Relaxed structures from a DFT study of the aqueous cleavage of the Si-N bond of Si(OH)2-NH in the ring Si(OH)2NH(SiH2NH) (a cluster model of silicon nitride) by acid hydrolysis with H3O⁺; 3 further explicit waters

They can include metastable forms and fragments. Learned potentials proposed many of the starting structures.

The reactants' complex (15 H, 2 N, 6 O and 2 Si atoms, charge +1, singlet), relaxed in B3LYP-D4 in a continuum of water:
25
pbc="F F F"
O 0.129 1.558 0.312
Si 1.06 0.846 -0.793
O 0.434 0.792 -2.273
N 2.721 1.214 -0.685
Si 3.292 -0.318 -0.145
N 1.535 -0.858 -0.228
O -2.481 1.135 0.171
O -2.172 1.036 -2.549
O 0.196 -1.468 2.207
O -2.406 -1.331 1.226
H -0.869 1.472 0.279
H -0.56 0.875 -2.421
H 3.221 2.082 -0.862
H 4.112 -1.103 -1.085
H 3.784 -0.403 1.241
H 1.101 -1.138 0.684
H -3.095 1.721 0.639
H -2.553 0.239 0.604
H 1.336 -1.616 -0.894
H -2.588 0.242 -2.92
H -2.446 1.056 -1.6
H 0.362 -0.788 2.881
H 0.435 -2.306 2.635
H -3.033 -1.528 1.938
H -1.513 -1.413 1.636

The products' complex (15 H, 2 N, 6 O and 2 Si atoms, charge +1, singlet), relaxed in B3LYP-D4 in a continuum of water:
25
pbc="F F F"
O -1.152 2.2 -0.531
Si -1.57 1.215 0.695
O -2.642 2.122 1.535
N -0.207 0.7 1.606
Si 0.373 -0.849 2.017
N 1.286 -1.528 0.573
O -0.542 -1.506 -1.654
O 0.607 0.934 -2.178
O 2.775 0.6 -0.496
O -2.231 -0.211 0.186
H -0.506 1.832 -1.187
H -2.977 1.785 2.379
H 0.429 1.46 1.862
H 1.389 -0.773 3.08
H -0.693 -1.829 2.271
H 1.986 -0.828 0.216
H -0.859 -2.207 -2.244
H 0.656 -1.718 -0.237
H -1.321 -1.199 -1.142
H 0.22 0.025 -2.188
H 0.675 1.209 -3.105
H 3.587 0.408 -0.989
H 2.093 0.791 -1.182
H 1.79 -2.4 0.782
H -3.167 -0.232 -0.066

An intermediate (15 H, 2 N, 6 O and 2 Si atoms, charge +1, singlet), relaxed in B3LYP-D4 in a continuum of water:
25
pbc="F F F"
O -1.344 0.35 -0.119
Si 0.188 0.96 -0.091
O 0.693 1.622 1.341
N 1.103 1.096 -1.557
Si 0.512 2.526 -2.282
N -0.543 2.737 -0.843
O 0.385 -2.597 -1.13
O -1.643 -2.293 0.692
O 0.251 -1.67 2.668
O 1.033 -0.602 0.378
H -1.487 -0.586 0.152
H 0.35 2.492 1.584
H 1.81 0.441 -1.879
H -0.291 2.374 -3.514
H 1.464 3.648 -2.42
H -0.359 3.576 -0.282
H -0.426 -2.757 -0.594
H 0.924 -3.398 -1.035
H -1.554 2.71 -1.008
H -1.133 -2.249 1.529
H -2.503 -2.681 0.914
H 0.003 -1.046 3.37
H 0.849 -2.309 3.09
H 0.825 -0.955 1.294
H 0.894 -1.387 -0.257

An intermediate (15 H, 2 N, 6 O and 2 Si atoms, charge +1, singlet), relaxed in B3LYP-D4 in a continuum of water:
25
pbc="F F F"
O -1.046 0.316 -0.819
Si 0.075 -0.699 0.128
O -1.173 -1.274 1.041
N 1.477 -2.074 1.007
Si 1.827 -2.663 -0.645
N 0.701 -1.526 -1.25
O -2.67 1.848 0.408
O 0.875 0.611 0.776
O -0.074 1.602 -2.842
O -0.681 2.527 2.107
H -0.677 0.841 -1.606
H -0.968 -1.797 1.828
H 1.066 -2.762 1.646
H 1.467 -4.088 -0.8
H 3.244 -2.443 -1.005
H 0.391 -1.37 -2.206
H -1.739 0.903 -0.327
H -2.056 2.189 1.111
H -3.37 1.37 0.878
H 1.636 0.448 1.351
H 2.27 -1.659 1.509
H -0.752 2.064 -3.361
H 0.546 2.298 -2.566
H -0.05 1.921 1.656
H -0.316 3.416 1.979
